Relaxed crystal structures

GdNiSb (P63/mmc), relaxed in r2SCAN:
{"group": "P6_3/mmc", "cell": {"a": 4.302, "c": 16.133}, "sites": [["Gd", "2a", 0, 0, 0], ["Gd", "2b", 0, 0, 0.25], ["Ni", "4f", "1/3", "2/3", 0.1382], ["Sb", "4f", "1/3", "2/3", 0.6208]]}

Ni2In (P63/mmc), relaxed in r2SCAN:
{"group": "P6_3/mmc", "cell": {"a": 4.239, "c": 10.565}, "sites": [["Ni", "2a", 0, 0, 0], ["Ni", "2b", 0, 0, 0.25], ["Ni", "4f", "1/3", "2/3", 0.1418], ["In", "4f", "1/3", "2/3", 0.6079]]}

ThNiCu (P63/mmc), relaxed in r2SCAN:
{"group": "P6_3/mmc", "cell": {"a": 4.206, "c": 14.613}, "sites": [["Th", "2a", 0, 0, 0], ["Th", "2b", 0, 0, 0.25], ["Ni", "4f", "1/3", "2/3", 0.1241], ["Cu", "4f", "1/3", "2/3", 0.6252]]}

ScNiSn (P63/mmc), relaxed in r2SCAN:
{"group": "P6_3/mmc", "cell": {"a": 4.375, "c": 13.156}, "sites": [["Sc", "2a", 0, 0, 0], ["Sc", "2b", 0, 0, 0.25], ["Ni", "4f", "1/3", "2/3", 0.0964], ["Sn", "4f", "1/3", "2/3", 0.6218]]}

ZrNiSn (P63/mmc), relaxed in r2SCAN:
{"group": "P6_3/mmc", "cell": {"a": 4.378, "c": 13.144}, "sites": [["Zr", "2a", 0, 0, 0], ["Zr", "2b", 0, 0, 0.25], ["Ni", "4f", "1/3", "2/3", 0.1002], ["Sn", "4f", "1/3", "2/3", 0.622]]}

TiNiGa (P63/mmc), relaxed in PBE:
{"group": "P6_3/mmc", "cell": {"a": 4.183, "c": 11.044}, "sites": [["Ti", "2a", 0, 0, 0], ["Ti", "2b", 0, 0, 0.25], ["Ni", "4f", "1/3", "2/3", 0.13], ["Ga", "4f", "1/3", "2/3", 0.6144]]}

TiNiGa (P63/mmc), relaxed in r2SCAN:
{"group": "P6_3/mmc", "cell": {"a": 4.119, "c": 11.173}, "sites": [["Ti", "2a", 0, 0, 0], ["Ti", "2b", 0, 0, 0.25], ["Ni", "4f", "1/3", "2/3", 0.1316], ["Ga", "4f", "1/3", "2/3", 0.612]]}

TiNiGa (P63/mmc), no spin, relaxed in r2SCAN:
{"group": "P6_3/mmc", "cell": {"a": 4.124, "c": 11.095}, "sites": [["Ti", "2a", 0, 0, 0], ["Ti", "2b", 0, 0, 0.25], ["Ni", "4f", "1/3", "2/3", 0.1317], ["Ga", "4f", "1/3", "2/3", 0.6124]]}

TiNiAl (P63/mmc), relaxed in r2SCAN:
{"group": "P6_3/mmc", "cell": {"a": 4.176, "c": 11.02}, "sites": [["Ti", "2a", 0, 0, 0], ["Ti", "2b", 0, 0, 0.25], ["Ni", "4f", "1/3", "2/3", 0.1306], ["Al", "4f", "1/3", "2/3", 0.6114]]}

TiNiZn (P63/mmc), relaxed in PBE:
{"group": "P6_3/mmc", "cell": {"a": 4.249, "c": 10.407}, "sites": [["Ti", "2a", 0, 0, 0], ["Ti", "2b", 0, 0, 0.25], ["Ni", "4f", "1/3", "2/3", 0.1274], ["Zn", "4f", "1/3", "2/3", 0.62]]}

TiNiZn (P63/mmc), relaxed in r2SCAN:
{"group": "P6_3/mmc", "cell": {"a": 4.205, "c": 10.31}, "sites": [["Ti", "2a", 0, 0, 0], ["Ti", "2b", 0, 0, 0.25], ["Ni", "4f", "1/3", "2/3", 0.127], ["Zn", "4f", "1/3", "2/3", 0.6204]]}

TiVNi2Ga2 (P63/mmc), relaxed in PBE:
{"group": "P6_3/mmc", "cell": {"a": 4.133, "c": 10.987}, "sites": [["V", "2a", 0, 0, 0], ["Ti", "2b", 0, 0, 0.25], ["Ni", "4f", "1/3", "2/3", 0.1322], ["Ga", "4f", "1/3", "2/3", 0.6062]]}

ScTiNi2Ga2 (P63/mmc), relaxed in r2SCAN:
{"group": "P6_3/mmc", "cell": {"a": 4.124, "c": 12.035}, "sites": [["Ti", "2a", 0, 0, 0], ["Sc", "2b", 0, 0, 0.25], ["Ni", "4f", "1/3", "2/3", 0.1169], ["Ga", "4f", "1/3", "2/3", 0.6044]]}

TiVNi2Ga2 (P63/mmc), relaxed in PBE:
{"group": "P6_3/mmc", "cell": {"a": 4.151, "c": 10.794}, "sites": [["Ti", "2a", 0, 0, 0], ["V", "2b", 0, 0, 0.25], ["Ni", "4f", "1/3", "2/3", 0.1336], ["Ga", "4f", "1/3", "2/3", 0.6178]]}

TiVNi2Ga2 (P63/mmc), relaxed in r2SCAN:
{"group": "P6_3/mmc", "cell": {"a": 4.101, "c": 10.977}, "sites": [["Ti", "2a", 0, 0, 0], ["V", "2b", 0, 0, 0.25], ["Ni", "4f", "1/3", "2/3", 0.1319], ["Ga", "4f", "1/3", "2/3", 0.6171]]}

TiMnNi2Ga2 (P63/mmc), relaxed in PBE:
{"group": "P6_3/mmc", "cell": {"a": 4.117, "c": 10.866}, "sites": [["Mn", "2a", 0, 0, 0], ["Ti", "2b", 0, 0, 0.25], ["Ni", "4f", "1/3", "2/3", 0.1328], ["Ga", "4f", "1/3", "2/3", 0.6023]]}

TiMnNi2Ga2 (P63/mmc), relaxed in r2SCAN:
{"group": "P6_3/mmc", "cell": {"a": 4.097, "c": 10.864}, "sites": [["Mn", "2a", 0, 0, 0], ["Ti", "2b", 0, 0, 0.25], ["Ni", "4f", "1/3", "2/3", 0.1322], ["Ga", "4f", "1/3", "2/3", 0.6048]]}
